Relaxed structures: RbMgSb

In RbMgSb, every Sb atom was replaced by P or As. Each began in the structure of RbMgSb, and the atoms and the lattice relaxed within its symmetry.

RbMgSb (P4/nmm), relaxed in HSE06 (VASP):
{"group": "P4/nmm", "origin": 2, "cell": {"a": 4.884, "c": 8.594}, "sites": [["Mg", "2a", 0.25, 0.75, 0], ["Rb", "2c", 0.25, 0.25, 0.6495], ["Sb", "2c", 0.25, 0.25, 0.1884]]}

RbMgSb (P4/nmm), relaxed in PBEsol (VASP):
{"group": "P4/nmm", "origin": 2, "cell": {"a": 4.853, "c": 8.48}, "sites": [["Mg", "2a", 0.25, 0.75, 0], ["Rb", "2c", 0.25, 0.25, 0.649], ["Sb", "2c", 0.25, 0.25, 0.1925]]}

RbMgSb (P4/nmm), relaxed in LDA (GPAW):
{"group": "P4/nmm", "origin": 2, "cell": {"a": 4.776, "c": 8.284}, "sites": [["Mg", "2a", 0.25, 0.75, 0], ["Rb", "2c", 0.25, 0.25, 0.6467], ["Sb", "2c", 0.25, 0.25, 0.1945]]}

RbMgSb (P4/nmm), relaxed in rSCAN (GPAW):
{"group": "P4/nmm", "origin": 2, "cell": {"a": 4.89, "c": 8.557}, "sites": [["Mg", "2a", 0.25, 0.75, 0], ["Rb", "2c", 0.25, 0.25, 0.6473], ["Sb", "2c", 0.25, 0.25, 0.1889]]}

RbMgSb (P4/nmm), relaxed in PBEsol+D3(BJ) (SIESTA):
{"group": "P4/nmm", "origin": 2, "cell": {"a": 4.757, "c": 8.303}, "sites": [["Mg", "2a", 0.25, 0.75, 0], ["Rb", "2c", 0.25, 0.25, 0.6445], ["Sb", "2c", 0.25, 0.25, 0.1994]]}

RbMgP (P4/nmm), relaxed in LDA (GPAW):
{"group": "P4/nmm", "origin": 2, "cell": {"a": 4.412, "c": 7.698}, "sites": [["Mg", "2a", 0.25, 0.75, 0], ["P", "2c", 0.25, 0.25, 0.18], ["Rb", "2c", 0.25, 0.25, 0.6394]]}

RbMgP (P4/nmm), relaxed in rSCAN (GPAW):
{"group": "P4/nmm", "origin": 2, "cell": {"a": 4.493, "c": 7.928}, "sites": [["Mg", "2a", 0.25, 0.75, 0], ["P", "2c", 0.25, 0.25, 0.1741], ["Rb", "2c", 0.25, 0.25, 0.6411]]}

RbMgAs (P4/nmm), relaxed in HSE06 (VASP):
{"group": "P4/nmm", "origin": 2, "cell": {"a": 4.603, "c": 8.158}, "sites": [["As", "2c", 0.25, 0.25, 0.1787], ["Mg", "2a", 0.25, 0.75, 0], ["Rb", "2c", 0.25, 0.25, 0.6461]]}

RbMgAs (P4/nmm), relaxed in PBEsol (VASP):
{"group": "P4/nmm", "origin": 2, "cell": {"a": 4.582, "c": 8.05}, "sites": [["As", "2c", 0.25, 0.25, 0.183], ["Mg", "2a", 0.25, 0.75, 0], ["Rb", "2c", 0.25, 0.25, 0.6447]]}

RbMgAs (P4/nmm), relaxed in LDA (GPAW):
{"group": "P4/nmm", "origin": 2, "cell": {"a": 4.517, "c": 7.873}, "sites": [["As", "2c", 0.25, 0.25, 0.1854], ["Mg", "2a", 0.25, 0.75, 0], ["Rb", "2c", 0.25, 0.25, 0.6416]]}

RbMgAs (P4/nmm), relaxed in rSCAN (GPAW):
{"group": "P4/nmm", "origin": 2, "cell": {"a": 4.606, "c": 8.114}, "sites": [["As", "2c", 0.25, 0.25, 0.1794], ["Mg", "2a", 0.25, 0.75, 0], ["Rb", "2c", 0.25, 0.25, 0.6429]]}

RbMgAs (P4/nmm), relaxed in PBEsol+D3(BJ) (SIESTA):
{"group": "P4/nmm", "origin": 2, "cell": {"a": 4.51, "c": 7.834}, "sites": [["As", "2c", 0.25, 0.25, 0.1904], ["Mg", "2a", 0.25, 0.75, 0], ["Rb", "2c", 0.25, 0.25, 0.6392]]}

RbMgAs (P4/nmm), held on the lattice of RbMgSb, relaxed in HSE06 (VASP):
{"group": "P4/nmm", "origin": 2, "cell": {"a": 4.884, "c": 8.596}, "sites": [["As", "2c", 0.25, 0.25, 0.1589], ["Mg", "2a", 0.25, 0.75, 0], ["Rb", "2c", 0.25, 0.25, 0.6718]]}

RbMgAs (P4/nmm), held on the lattice of RbMgSb, relaxed in PBEsol (VASP):
{"group": "P4/nmm", "origin": 2, "cell": {"a": 4.853, "c": 8.48}, "sites": [["As", "2c", 0.25, 0.25, 0.1635], ["Mg", "2a", 0.25, 0.75, 0], ["Rb", "2c", 0.25, 0.25, 0.6686]]}

RbMgAs (P4/nmm), held on the lattice of RbMgSb, relaxed in r2SCAN (VASP):
{"group": "P4/nmm", "origin": 2, "cell": {"a": 4.892, "c": 8.571}, "sites": [["As", "2c", 0.25, 0.25, 0.1589], ["Mg", "2a", 0.25, 0.75, 0], ["Rb", "2c", 0.25, 0.25, 0.6687]]}

RbMgAs (P4/nmm), held on the lattice of RbMgSb, relaxed in LDA (GPAW):
{"group": "P4/nmm", "origin": 2, "cell": {"a": 4.776, "c": 8.284}, "sites": [["As", "2c", 0.25, 0.25, 0.1676], ["Mg", "2a", 0.25, 0.75, 0], ["Rb", "2c", 0.25, 0.25, 0.6632]]}

RbMgAs (P4/nmm), held on the lattice of RbMgSb, relaxed in rSCAN (GPAW):
{"group": "P4/nmm", "origin": 2, "cell": {"a": 4.89, "c": 8.558}, "sites": [["As", "2c", 0.25, 0.25, 0.1599], ["Mg", "2a", 0.25, 0.75, 0], ["Rb", "2c", 0.25, 0.25, 0.6681]]}
